Relaxed surfaces of Sc4AsTe3 (Cmmm)

Miller indices refer to the conventional cell with roughly a = 8.2 Å, b = 11.4 Å, c = 4.0 Å. A slab's termination, or an adsorbate's site, needn't be the most stable one. Unless it was free, the lattice is the bulk crystal's, which may come from another functional.

A (201) slab (4 As, 16 Sc and 12 Te atoms), relaxed in PBEsol:
32
Lattice="8.0863 0 0 -0.0087 8.0863 0 0 0 23.8224" pbc="T T F"
Te 5.042 1.001 7.258
Te 0.996 5.044 7.258
Te 1 1.001 7.511
As 5.051 5.056 7.501
Sc 6.913 3.164 7.879
Sc 3.156 6.917 7.879
Sc 6.919 6.927 7.864
Sc 3.15 3.154 7.955
Sc 4.945 1.202 10.186
Sc 1.197 4.946 10.186
Sc 4.931 4.936 10.215
Sc 1.169 1.171 10.519
As 3.05 3.053 10.577
Te 7.097 7.105 10.624
Te 7.103 3.081 10.678
Te 3.073 7.106 10.678
Te 5.104 1.044 13.145
Te 1.038 5.105 13.145
As 1.07 1.071 13.245
Te 5.1 5.106 13.198
Sc 2.951 2.954 13.304
Sc 7.262 2.922 13.637
Sc 2.914 7.265 13.637
Sc 7.267 7.274 13.608
Sc 0.97 0.971 15.868
Sc 5.293 0.961 15.944
Sc 0.955 5.294 15.944
Sc 5.278 5.284 15.958
Te 3.12 3.124 16.311
As 7.147 7.155 16.322
Te 7.164 3.123 16.564
Te 3.116 7.167 16.564

A (010) slab (3 As, 12 Sc and 9 Te atoms), relaxed in PBEsol with the first 8 atoms held:
24
Lattice="4.0001 0 0 0 8.1629 0 0 0 29.4251" pbc="T T F"
As 2 0 13.171
Sc 0 1.789 13.171
Te 2 4.081 13.171
Sc 0 6.374 13.171
Sc 2 0 15.809
Te 0 2.041 16.031
Te 0 6.122 16.031
Sc 2 4.081 16.254
As 2 4.081 7.331
Te 2 0 7.362
Sc 0 2.292 7.594
Sc 0 5.871 7.594
Sc 2 4.081 10.085
Te 0 2.047 10.359
Te 0 6.116 10.359
Sc 2 0 10.453
Te 2 0 18.715
As 2 4.081 18.843
Sc 0 2.29 19.028
Sc 0 5.873 19.028
Sc 2 4.081 21.402
Sc 2 0 21.452
Te 0 2.035 22.028
Te 0 6.128 22.028
